Relaxed structures from a DFT study of these cases:
- Ti on Zn's site with added H near the interface of amorphous Al2O3 on amorphous InGaZn4O7
- Ti on Zn's site near the interface of amorphous Al2O3 on amorphous InGaZn4O7

They can include metastable forms and reference structures, such as a clean host or a free molecule. Learned potentials proposed many of the starting structures, and made any amorphous part.

A periodic cell (Al52Ga11HIn11O155TiZn43, net moment 1 μB), relaxed in r2SCAN:
274
Lattice="11 0 0 0 11 0 0 0 25.5228" pbc="T T T"
Al 3.625 1.344 0.042
Zn 3.57 4.395 0.048
Zn 0.558 1.325 0.2
O 5.509 3.868 0.151
O 8.57 7.755 0.17
Al 10.68 4.572 0.341
Zn 2.238 6.972 0.394
Zn 10.517 7.893 0.441
Zn 5.097 8.629 0.392
Ga 6.643 0.485 0.513
O 7.007 9.716 0.593
In 7.563 5.809 0.666
O 3.216 8.848 0.791
Zn 8.63 2.264 1.422
O 3.004 5.602 1.435
O 6.014 7.2 1.435
O 3.979 1.823 1.705
O 10.437 1.522 1.825
O 7.764 3.95 2.015
O 6.888 1.334 2.12
O 10.871 4.447 2.129
O 0.913 7.585 2.085
In 7.764 8.437 2.14
In 5.716 3.172 2.259
Zn 4.475 6.508 2.393
O 8.674 6.555 2.528
Zn 1.383 5.66 2.595
Zn 2.413 8.871 2.642
Zn 10.714 10.871 2.796
O 9.57 9.315 3.006
O 1.701 10.658 3.035
Ga 3.098 0.926 3.069
Zn 0.373 2.74 3.161
O 4.856 4.84 3.299
Zn 10.548 7.655 3.511
In 8.989 4.756 3.566
O 3.852 7.907 3.655
O 7.011 9.577 3.697
O 2.188 2.384 3.832
Zn 6.352 0.617 3.865
O 4.434 10.924 3.862
O 5.522 2.489 4.357
O 1.971 5.448 4.465
Zn 5.336 8.942 4.483
O 10.23 3.331 4.687
In 3.45 3.815 4.696
Ga 8.692 9.994 4.669
O 10.326 0.131 4.817
Zn 5.79 5.687 4.76
O 1.008 8.389 4.844
O 9.985 6.324 4.969
Zn 2.658 7.254 5.082
Zn 1.126 10.353 5.078
O 7.598 4.935 5.191
O 7.727 0.467 5.359
O 6.427 7.316 5.499
Zn 4.312 0.444 5.722
In 0.375 4.812 5.759
Ga 8.212 6.734 5.828
Zn 9.483 1.627 5.885
O 8.935 8.632 5.948
O 4.701 4.67 6.099
O 2.453 0.206 6.207
In 6.482 3.203 6.151
O 5.249 9.716 6.331
In 10.848 7.988 6.572
O 1.859 3.586 6.68
O 3.35 7.697 6.85
Zn 6.689 10.934 6.94
O 5.317 1.499 6.996
Zn 1.532 1.661 6.996
O 8.266 2.551 7.121
Zn 5.364 7.918 7.128
O 0.6 6.199 7.448
Zn 2.887 9.586 7.414
O 10.725 1.492 7.61
O 8.713 6.545 7.634
O 0.911 9.373 7.625
Zn 4.652 4.978 8.014
O 6.198 3.857 8.238
Zn 2.355 6.809 8.234
Zn 4.194 1.315 8.548
Ga 1.91 3.871 8.537
In 7.997 8.669 8.463
Zn 9.664 2.901 8.556
Zn 7.309 5.428 8.572
O 5.668 6.622 8.572
Zn 0.08 10.823 8.553
O 7.174 0.047 8.824
Zn 6.97 2.136 8.776
O 2.517 2.173 8.945
Zn 10.179 5.766 8.884
O 3.872 10.377 8.916
O 3.098 5.126 9.159
O 0.325 4.088 9.417
O 8.732 4.516 9.484
O 9.595 9.93 9.574
O 2.377 7.703 9.903
O 5.477 1.504 10.081
O 8.598 2.038 10.133
Zn 5.562 10.466 10.083
O 1.163 0.009 10.236
Ga 8.444 0.196 10.311
Zn 5.497 7.286 10.351
O 10.393 7.001 10.479
In 2.825 9.64 10.646
O 7.535 7.34 10.834
In 2.135 1.728 11.005
Ga 8.35 3.651 11.145
Ga 1.116 7.237 11.108
Zn 3.425 5.159 11.226
O 4.78 8.895 11.17
H 7.248 9.201 11.158
Zn 10.774 9.965 11.199
Zn 0.299 4.421 11.38
O 7.188 10.154 11.385
Ga 5.314 2.591 11.489
O 6.559 3.946 11.461
O 3.605 3.261 11.654
Ti 8.953 6.973 11.773
O 3.43 0.304 11.855
O 9.492 5.012 11.934
O 4.9 6.209 11.928
O 1.133 8.848 11.996
O 9.502 0.202 12.057
O 0.546 2.619 12.057
O 1.654 5.74 12.091
O 9.397 8.521 12.708
Zn 6.387 5.376 12.822
Ga 10.089 1.75 12.9
O 8.465 2.645 12.927
Zn 4.726 7.928 12.953
Zn 8.201 10.027 13.112
O 5.565 1.677 13.219
Al 4.026 0.569 13.463
O 8.022 6.323 13.578
Zn 0.12 8.602 13.676
Zn 9.617 5.246 13.907
O 2.966 7.573 13.853
Zn 1.408 2.757 14.136
Zn 4.233 3.26 14.076
Al 1.984 6.086 14.052
Ga 7.09 2.483 14.151
O 0.205 6.718 14.236
O 6.239 8.308 14.165
O 0.06 1.207 14.298
O 3.026 1.695 14.264
O 2.704 4.457 14.257
O 6.195 4.138 14.357
O 4.207 10.028 14.358
O 10.662 3.849 14.472
O 7.244 10.648 14.619
O 1.251 9.682 14.824
Al 7.535 7.389 14.982
Al 2.86 8.943 14.953
Al 5.791 9.756 15.237
Al 0.342 0.046 15.519
O 7.768 1.922 15.792
O 9.036 7.882 15.817
Al 8.109 0.223 16.026
O 4.338 5.713 16.018
O 1.8 6.035 16.003
O 9.696 10.46 15.955
O 4.578 3.247 16.134
Al 5.889 4.811 16.07
Al 0.172 6.759 16.061
Al 10.792 3.854 16.192
Al 2.954 4.448 16.155
O 6.846 6.394 16.243
O 1.502 3.276 16.295
O 5.349 0.184 16.544
O 10.083 5.487 16.632
O 3.181 8.434 16.596
O 6.397 8.931 16.708
O 0.892 0.585 17.012
O 7.377 4.185 16.997
Al 9.721 9.002 16.97
Al 4.84 1.8 17.111
O 0.329 8.242 17.059
O 9.84 2.911 17.259
Al 3.501 6.507 17.419
Al 1.623 2.013 17.545
Al 7.954 2.576 17.552
Al 8.513 5.414 17.555
O 7.731 0.038 17.756
Al 6.412 7.49 17.811
Al 1.918 8.678 17.84
O 3.288 1.54 17.942
O 3.066 4.74 17.941
Al 6.075 10.271 17.989
O 6.158 2.359 18.21
O 5.02 6.568 18.435
O 7.765 6.638 18.598
O 2.41 7.217 18.63
O 9.474 9.447 18.673
O 2.2 10.074 18.833
O 1.087 2.946 18.943
O 8.778 1.922 19.108
Al 10.186 3.097 19.122
O 9.145 4.594 19.101
O 5.953 8.839 19.077
O 5.091 0.157 19.336
Al 8.939 0.159 19.261
Al 3.33 0.362 19.269
Al 2.508 4.198 19.503
Al 5.732 3.105 19.732
O 3.933 3.103 20.108
O 6.444 4.7 20.059
O 1.123 5.308 20.07
Al 5.185 5.94 20.082
O 0.725 8.428 20.141
Al 9.996 8.511 20.066
Al 8.172 5.639 20.172
O 10.671 0.273 20.266
Al 2.012 6.974 20.34
Al 1.174 10.16 20.433
O 9.351 6.992 20.477
O 3.561 5.582 20.633
Al 5.028 8.649 20.578
O 7.751 10.809 20.564
O 2.447 0.426 20.805
Al 6.106 0.353 20.89
O 10.515 3.049 20.956
O 3.299 8.342 20.979
O 5.903 2.079 21.158
O 5.853 7.166 21.187
Al 0.562 4.38 21.431
O 9.518 9.194 21.646
Al 10.738 1.446 21.679
O 5.286 9.987 21.666
Al 4.25 2.632 21.855
O 2.18 3.767 22.04
O 8.358 5.559 22.033
O 1.826 6.647 22.145
Al 9.032 7.304 22.2
Al 8.403 10.485 22.236
O 0.944 10.074 22.368
O 9.228 1.132 22.525
Al 3.281 5.338 22.514
Al 2.346 0.32 22.601
O 3.957 1.15 22.781
O 4.708 4.089 22.809
Al 2.969 8.072 22.758
O 1.065 1.623 22.934
O 6.83 0.325 22.983
O 10.779 4.831 22.965
O 7.631 7.946 23.008
Al 5.973 7.221 23.09
O 4.209 6.831 23.154
Al 8.95 4.584 23.342
O 10.438 7.502 23.285
O 7.548 3.381 23.39
Al 10.616 9.316 23.392
Al 5.065 10.555 23.397
O 3.255 9.84 23.49
Al 7.891 1.663 23.552
Al 0.818 6.359 23.671
Al 1.646 3.264 23.779
O 8.962 9.952 23.902
Al 6.035 4.216 23.997
O 2.275 5.088 24.088
O 5.753 8.867 24.1
O 6.529 5.88 24.209
O 1.942 7.861 24.24
Al 7.704 8.886 24.567
O 3.02 2.737 24.768
Al 2.124 9.565 25.024
O 5.05 0.403 25.081
O 0.388 3.154 25.097
O 9.076 4.738 25.116
O 0.298 9.535 25.101
O 8.01 1.462 25.271
O 0.341 6.142 25.433
O 2.179 0.32 25.481

A periodic cell (Al52Ga11HIn11O155TiZn43, charge +1), relaxed in r2SCAN:
274
Lattice="11 0 0 0 11 0 0 0 25.5228" pbc="T T T"
O 2.191 0.318 0.012
Zn 3.578 4.397 0.049
Al 3.633 1.349 0.052
Zn 0.566 1.328 0.183
O 5.52 3.878 0.163
O 8.579 7.766 0.178
Al 10.695 4.584 0.35
Zn 2.275 6.955 0.359
Zn 10.533 7.905 0.441
Zn 5.111 8.643 0.39
Ga 6.661 0.501 0.501
O 7.018 9.731 0.595
In 7.581 5.831 0.662
O 3.227 8.837 0.798
Zn 8.643 2.291 1.411
O 3.014 5.61 1.447
O 6.029 7.212 1.446
O 3.985 1.849 1.714
O 10.455 1.554 1.834
O 7.792 3.974 2.034
O 6.894 1.36 2.108
O 10.886 4.471 2.141
O 0.912 7.607 2.119
In 7.775 8.456 2.134
In 5.736 3.202 2.247
Zn 4.478 6.54 2.391
O 8.705 6.592 2.55
Zn 1.386 5.701 2.592
Zn 2.424 8.879 2.633
Zn 10.725 10.894 2.778
O 9.579 9.349 2.995
O 1.709 10.668 3.05
Ga 3.101 0.943 3.06
Zn 0.384 2.771 3.16
O 4.878 4.878 3.295
Zn 10.543 7.685 3.542
In 9.001 4.799 3.587
O 3.85 7.92 3.678
O 7.006 9.581 3.692
Zn 6.326 0.634 3.832
O 2.198 2.4 3.84
O 4.424 10.944 3.869
O 5.514 2.533 4.333
O 1.989 5.466 4.465
Zn 5.354 8.933 4.504
Ga 8.697 10.025 4.638
O 10.26 3.378 4.691
In 3.476 3.833 4.654
O 10.343 0.163 4.806
Zn 5.78 5.729 4.775
O 0.989 8.397 4.908
O 9.999 6.333 5.005
Zn 2.656 7.285 5.114
Zn 1.124 10.355 5.06
O 7.598 4.995 5.194
O 7.74 0.526 5.275
O 6.405 7.341 5.553
Zn 4.277 0.411 5.735
In 0.4 4.85 5.758
Zn 9.492 1.643 5.868
Ga 8.201 6.792 5.86
O 8.935 8.658 5.898
In 6.484 3.24 6.121
O 4.668 4.699 6.087
O 2.422 0.168 6.254
O 5.272 9.74 6.335
In 10.804 7.998 6.63
O 1.813 3.573 6.681
Zn 6.715 10.989 6.845
O 5.279 1.535 6.942
O 3.346 7.721 6.888
Zn 1.502 1.645 7.014
O 8.297 2.617 7.057
Zn 5.365 7.973 7.194
O 0.621 6.2 7.458
Zn 2.842 9.582 7.475
O 10.701 1.455 7.614
O 8.746 6.662 7.669
O 0.893 9.303 7.76
Zn 4.661 5.005 8.009
O 6.237 3.926 8.174
Zn 2.359 6.835 8.289
Zn 4.176 1.372 8.504
Ga 1.906 3.863 8.531
Zn 9.683 2.891 8.552
Zn 7.325 5.497 8.612
O 5.64 6.649 8.617
Zn 0.024 10.803 8.592
O 7.299 0.154 8.661
Zn 7.034 2.218 8.733
In 7.935 8.686 8.668
O 2.478 2.144 8.92
Zn 10.192 5.767 8.903
O 3.929 10.346 8.964
O 3.094 5.114 9.146
O 0.325 4.074 9.41
O 8.743 4.512 9.446
O 9.54 9.927 9.619
Zn 5.712 10.588 9.768
O 5.491 1.605 9.949
O 2.492 7.679 10
O 8.632 2.049 10.121
O 1.163 10.981 10.251
Ga 8.377 0.219 10.378
O 10.438 6.99 10.486
Zn 5.562 7.187 10.451
O 7.567 7.123 10.743
In 2.837 9.647 10.69
In 2.127 1.701 11.008
Ga 8.363 3.64 11.125
Ga 1.148 7.233 11.15
Zn 3.401 5.097 11.237
Zn 10.735 9.948 11.223
O 6.97 10.347 11.265
O 6.565 3.903 11.432
Zn 0.3 4.381 11.383
O 4.782 8.745 11.436
Ga 5.319 2.539 11.467
O 3.597 3.202 11.601
H 5.512 9.373 11.631
O 3.479 0.285 11.836
Ti 8.968 6.931 11.757
O 9.5 4.984 11.917
O 0.524 2.574 12.038
O 4.901 6.094 11.965
O 1.118 8.85 12.013
O 9.449 0.165 12.066
O 1.644 5.699 12.089
O 9.313 8.513 12.666
Zn 6.44 5.287 12.822
Ga 10.065 1.7 12.894
O 8.473 2.652 12.931
Zn 7.936 9.944 12.913
O 5.555 1.665 13.206
Zn 4.689 7.607 13.205
Al 4.033 0.539 13.468
O 8.024 6.289 13.572
Zn 0.021 8.612 13.673
Zn 9.592 5.187 13.9
O 2.888 7.518 13.882
Ga 7.092 2.447 14.142
Zn 1.4 2.723 14.146
Zn 4.234 3.227 14.104
Al 1.9 6.027 14.065
O 3.02 1.666 14.244
O 2.709 4.431 14.244
O 0.142 6.717 14.192
O 6.235 8.257 14.176
O 0.048 1.193 14.295
O 6.194 4.1 14.367
O 4.181 9.992 14.364
O 10.707 3.858 14.471
O 7.21 10.6 14.582
O 1.206 9.656 14.81
Al 7.558 7.355 14.99
Al 2.811 8.923 14.952
Al 5.768 9.729 15.244
Al 0.316 0.028 15.517
O 7.764 1.883 15.777
O 9.076 7.839 15.815
O 9.678 10.43 15.95
Al 8.085 0.175 15.988
O 4.321 5.712 16.009
O 1.7 5.969 15.964
Al 0.086 6.763 16.027
O 4.574 3.236 16.148
Al 2.925 4.449 16.149
Al 5.878 4.784 16.08
Al 10.809 3.858 16.198
O 6.847 6.368 16.243
O 1.51 3.242 16.294
O 5.339 0.159 16.545
O 10.046 5.464 16.622
O 3.162 8.4 16.585
O 6.413 8.91 16.706
O 0.884 0.556 17.008
O 7.366 4.15 17.004
Al 9.722 8.989 16.98
Al 4.837 1.781 17.118
O 0.322 8.219 17.064
O 9.846 2.901 17.251
Al 3.529 6.497 17.444
Al 1.617 1.983 17.544
Al 7.958 2.534 17.538
Al 8.504 5.374 17.567
O 7.731 0.026 17.74
Al 6.427 7.472 17.819
Al 1.908 8.653 17.842
O 3.284 1.521 17.945
O 3.056 4.746 17.932
Al 6.081 10.255 17.988
O 6.157 2.33 18.216
O 5.042 6.54 18.442
O 7.776 6.619 18.6
O 2.429 7.207 18.64
O 9.47 9.433 18.679
O 2.2 10.053 18.831
O 1.09 2.934 18.937
O 8.785 1.904 19.102
Al 10.188 3.081 19.119
O 9.151 4.576 19.113
O 5.956 8.822 19.076
O 5.09 0.136 19.333
Al 8.94 0.145 19.255
Al 3.331 0.339 19.264
Al 2.504 4.184 19.489
Al 5.74 3.099 19.73
O 3.938 3.111 20.105
O 6.455 4.69 20.073
O 1.136 5.296 20.077
Al 5.198 5.931 20.099
O 0.73 8.413 20.144
Al 10.002 8.499 20.071
Al 8.184 5.626 20.181
O 10.677 0.259 20.268
Al 2.024 6.963 20.347
Al 1.179 10.146 20.431
O 9.355 6.983 20.486
O 3.571 5.587 20.646
Al 5.035 8.648 20.584
O 7.752 10.803 20.564
O 2.451 0.418 20.802
Al 6.105 0.349 20.876
O 10.528 3.038 20.957
O 3.305 8.346 20.988
O 5.901 2.072 21.158
O 5.859 7.166 21.199
Al 0.572 4.368 21.436
Al 10.746 1.435 21.678
O 9.524 9.187 21.651
O 5.295 9.99 21.672
Al 4.25 2.637 21.854
O 8.366 5.555 22.047
O 2.191 3.763 22.058
O 1.833 6.646 22.154
Al 9.036 7.302 22.207
Al 8.408 10.483 22.235
O 0.955 10.066 22.37
O 9.235 1.129 22.523
Al 3.289 5.343 22.52
Al 2.354 0.318 22.594
O 3.959 1.155 22.787
O 4.716 4.09 22.82
Al 2.974 8.079 22.762
O 6.84 0.325 23.002
O 1.069 1.614 22.951
O 10.793 4.823 22.976
O 7.637 7.945 23.018
Al 5.978 7.227 23.097
O 4.213 6.838 23.171
O 10.44 7.501 23.299
O 7.559 3.383 23.405
Al 8.964 4.581 23.35
Al 10.623 9.317 23.391
Al 5.074 10.569 23.398
O 3.261 9.851 23.505
Al 7.904 1.664 23.55
Al 0.82 6.362 23.671
Al 1.651 3.265 23.785
O 8.973 9.955 23.905
Al 6.046 4.221 24.001
O 2.285 5.096 24.104
O 5.762 8.875 24.106
O 6.532 5.887 24.226
O 1.942 7.873 24.242
Al 7.711 8.896 24.565
O 3.02 2.739 24.782
Al 2.132 9.572 25.032
O 5.059 0.414 25.091
O 0.395 3.16 25.11
O 9.088 4.745 25.129
O 0.306 9.55 25.109
O 8.041 1.469 25.274
O 0.358 6.154 25.448

A periodic cell (Al52Ga11HIn11O155TiZn43, charge +3), relaxed in r2SCAN:
274
Lattice="11 0 0 0 11 0 0 0 25.5228" pbc="T T T"
O 2.196 0.325 0.039
Al 3.634 1.365 0.039
Zn 3.587 4.397 0.034
Zn 0.573 1.343 0.205
O 5.546 3.921 0.156
O 8.566 7.747 0.196
Zn 2.309 6.935 0.315
Al 10.698 4.591 0.352
Zn 10.538 7.904 0.406
Zn 5.108 8.655 0.384
Ga 6.665 0.516 0.507
In 7.543 5.822 0.61
O 7.02 9.743 0.605
O 3.222 8.827 0.786
Zn 8.629 2.358 1.386
O 6.042 7.206 1.443
O 3.013 5.602 1.45
O 3.971 1.92 1.694
O 10.429 1.603 1.842
O 6.886 1.404 2.115
O 7.769 4.042 2.057
O 0.87 7.633 2.097
In 7.754 8.467 2.146
O 10.855 4.506 2.151
In 5.715 3.231 2.252
Zn 4.476 6.543 2.372
Zn 1.36 5.743 2.564
Zn 2.362 8.903 2.601
O 8.778 6.683 2.676
Zn 10.67 10.942 2.78
Ga 3.06 0.996 3.015
O 9.53 9.405 3.028
O 1.672 10.718 3.017
Zn 0.347 2.825 3.17
O 4.923 4.92 3.34
Zn 10.477 7.692 3.493
In 8.954 4.852 3.64
O 3.806 7.923 3.63
O 6.954 9.566 3.725
O 4.406 0.005 3.801
Zn 6.335 0.616 3.808
O 2.173 2.455 3.83
O 5.442 2.521 4.398
Zn 5.214 9.023 4.441
O 1.944 5.508 4.457
In 3.449 3.909 4.622
O 10.217 3.433 4.728
Ga 8.67 10.03 4.668
O 10.307 0.202 4.825
Zn 5.767 5.832 4.848
O 1.008 8.46 4.837
Zn 1.135 10.434 5.012
Zn 2.662 7.311 5.101
O 9.964 6.413 5.159
O 7.584 5.058 5.293
O 7.665 0.472 5.36
Zn 4.294 0.64 5.642
O 6.395 7.416 5.698
In 0.381 4.901 5.777
Zn 9.435 1.627 5.895
Ga 8.184 6.907 5.96
O 8.934 8.736 5.999
In 6.438 3.292 6.129
O 4.635 4.741 6.094
O 2.438 0.303 6.173
O 4.922 9.777 6.231
In 10.866 8.079 6.555
O 1.804 3.65 6.708
Zn 6.571 10.793 6.821
Zn 1.49 1.73 6.937
O 3.336 7.652 6.893
O 5.41 1.481 7.052
O 8.215 2.558 7.124
Zn 5.366 8.121 7.29
Zn 2.957 9.631 7.299
O 0.547 6.261 7.502
O 10.71 1.502 7.597
O 0.961 9.368 7.705
O 8.632 6.854 7.867
Zn 4.629 5.186 7.978
O 6.168 4.017 8.176
Zn 2.299 6.884 8.294
O 6.671 9.604 8.351
Zn 4.186 1.253 8.533
Zn 9.703 2.921 8.508
Ga 1.956 3.885 8.555
Zn 0.118 10.854 8.554
Zn 6.951 2.314 8.685
Zn 7.264 5.533 8.678
O 5.654 6.759 8.741
O 2.55 2.177 8.94
Zn 10.21 5.783 8.92
O 3.846 10.348 8.939
In 8.255 8.562 9.069
O 3.102 5.163 9.195
O 0.339 4.073 9.404
O 8.752 4.531 9.4
O 9.551 10.108 9.629
O 5.677 1.419 9.909
Zn 5.66 10.322 9.942
O 8.564 2.054 10.01
O 2.422 7.703 9.997
O 1.142 0.053 10.257
O 10.387 7.055 10.501
Zn 5.462 7.143 10.61
In 2.781 9.668 10.634
Ga 8.544 0.364 10.651
O 7.605 7.264 10.713
In 2.16 1.745 11.008
Ga 8.37 3.656 11.072
Ga 1.121 7.261 11.166
O 4.794 8.886 11.176
O 7.192 10.294 11.186
O 6.56 3.916 11.322
Zn 3.434 5.098 11.267
Ga 5.393 2.459 11.382
Zn 0.309 4.383 11.355
Zn 10.828 10.127 11.361
O 3.705 3.186 11.59
O 3.466 0.291 11.826
Ti 8.968 6.951 11.815
O 9.498 4.994 11.896
O 1.103 8.872 12.044
O 0.607 2.631 12.098
O 1.625 5.703 12.064
H 5.051 9.005 12.101
O 9.559 0.295 12.232
O 4.873 6.105 12.171
O 9.322 8.526 12.69
O 8.423 2.639 12.815
Zn 6.489 5.231 12.776
Zn 7.961 9.944 12.925
O 5.64 1.579 13.103
Ga 10.127 1.938 13.12
Al 4.104 0.502 13.436
O 8.02 6.291 13.549
Zn 0.018 8.582 13.706
Zn 9.579 5.15 13.907
O 2.823 7.455 13.879
Zn 4.282 3.25 14.044
Al 1.809 5.988 14.001
Ga 7.091 2.398 14.081
O 0.055 6.633 14.128
Zn 4.643 6.836 14.095
Zn 1.537 2.608 14.161
O 2.684 4.402 14.187
O 0.222 1.107 14.275
O 3.193 1.651 14.301
O 6.192 4.056 14.325
O 6.123 8.092 14.295
O 4.19 9.951 14.328
O 10.469 3.593 14.394
O 7.182 10.472 14.563
O 1.201 9.588 14.847
Al 2.815 8.891 14.903
Al 7.572 7.318 15.028
Al 5.739 9.643 15.268
Al 0.319 10.967 15.54
O 7.781 1.813 15.676
O 4.355 5.76 15.84
O 9.137 7.757 15.808
Al 8.066 0.106 15.948
O 1.629 5.91 15.88
O 9.665 10.363 15.901
Al 0.008 6.709 16.001
O 4.585 3.271 16.143
Al 10.715 3.704 16.128
Al 2.851 4.45 16.086
Al 5.908 4.69 16.088
O 1.463 3.196 16.215
O 6.907 6.266 16.25
O 5.343 0.104 16.536
O 9.987 5.335 16.487
O 3.19 8.334 16.54
O 6.551 8.897 16.716
O 0.848 0.514 17.035
O 7.378 4.035 16.981
Al 9.735 8.948 16.983
Al 4.819 1.758 17.072
O 0.324 8.151 17.06
O 9.827 2.756 17.24
Al 3.571 6.524 17.404
Al 1.598 1.953 17.519
Al 7.939 2.396 17.545
Al 8.469 5.314 17.517
O 7.749 0.119 17.715
O 3.073 4.778 17.828
Al 6.473 7.471 17.849
Al 1.914 8.623 17.826
O 3.273 1.498 17.893
Al 6.113 10.27 18.008
O 6.128 2.285 18.185
O 5.091 6.477 18.365
O 7.818 6.596 18.572
O 2.479 7.196 18.619
O 9.444 9.431 18.659
O 2.233 10.033 18.792
O 1.098 2.963 18.866
O 5.929 8.803 19.048
Al 10.188 3.062 19.106
O 9.194 4.573 19.053
Al 3.345 0.329 19.237
O 8.759 1.918 19.165
O 5.101 0.123 19.335
Al 8.966 0.157 19.283
Al 2.519 4.204 19.409
Al 5.745 3.087 19.7
O 3.936 3.132 20.039
O 6.485 4.677 20.028
O 1.167 5.289 20.045
Al 5.228 5.92 20.07
O 0.739 8.409 20.082
Al 10.007 8.499 20.054
O 10.682 0.252 20.24
Al 8.232 5.603 20.153
Al 2.049 6.958 20.328
Al 1.196 10.135 20.402
O 9.368 6.982 20.469
O 7.742 10.78 20.549
O 3.592 5.603 20.604
Al 5.024 8.655 20.578
O 2.45 0.424 20.763
Al 6.106 0.359 20.905
O 10.572 3.026 20.927
O 3.293 8.361 20.969
O 5.875 2.083 21.137
O 5.865 7.169 21.164
Al 0.616 4.354 21.411
O 9.538 9.187 21.637
Al 10.755 1.425 21.667
O 5.294 9.982 21.674
Al 4.206 2.663 21.819
O 2.237 3.747 22.043
O 8.399 5.536 22.023
O 1.84 6.638 22.129
Al 9.041 7.29 22.192
Al 8.405 10.469 22.226
O 0.966 10.059 22.333
O 9.239 1.117 22.504
Al 3.311 5.355 22.5
Al 2.359 0.322 22.564
Al 2.968 8.093 22.745
O 3.959 1.162 22.754
O 4.729 4.106 22.784
O 1.074 1.614 22.936
O 6.836 0.337 22.973
O 10.828 4.793 22.96
O 7.644 7.944 23.001
O 4.218 6.86 23.142
Al 5.982 7.238 23.071
Al 8.989 4.566 23.334
O 10.443 7.492 23.286
O 7.573 3.38 23.39
Al 10.627 9.315 23.367
Al 5.07 10.579 23.395
Al 7.913 1.661 23.539
O 3.26 9.865 23.501
Al 0.831 6.356 23.652
Al 1.655 3.271 23.775
O 8.969 9.947 23.896
Al 6.054 4.221 23.966
O 2.305 5.107 24.087
O 5.777 8.882 24.107
O 6.534 5.89 24.185
O 1.941 7.878 24.221
Al 7.711 8.888 24.564
O 3.04 2.747 24.748
Al 2.131 9.581 25.024
O 5.065 0.428 25.09
O 0.416 3.17 25.122
O 9.091 4.74 25.122
O 0.307 9.557 25.082
O 8.036 1.483 25.271
O 0.371 6.152 25.433
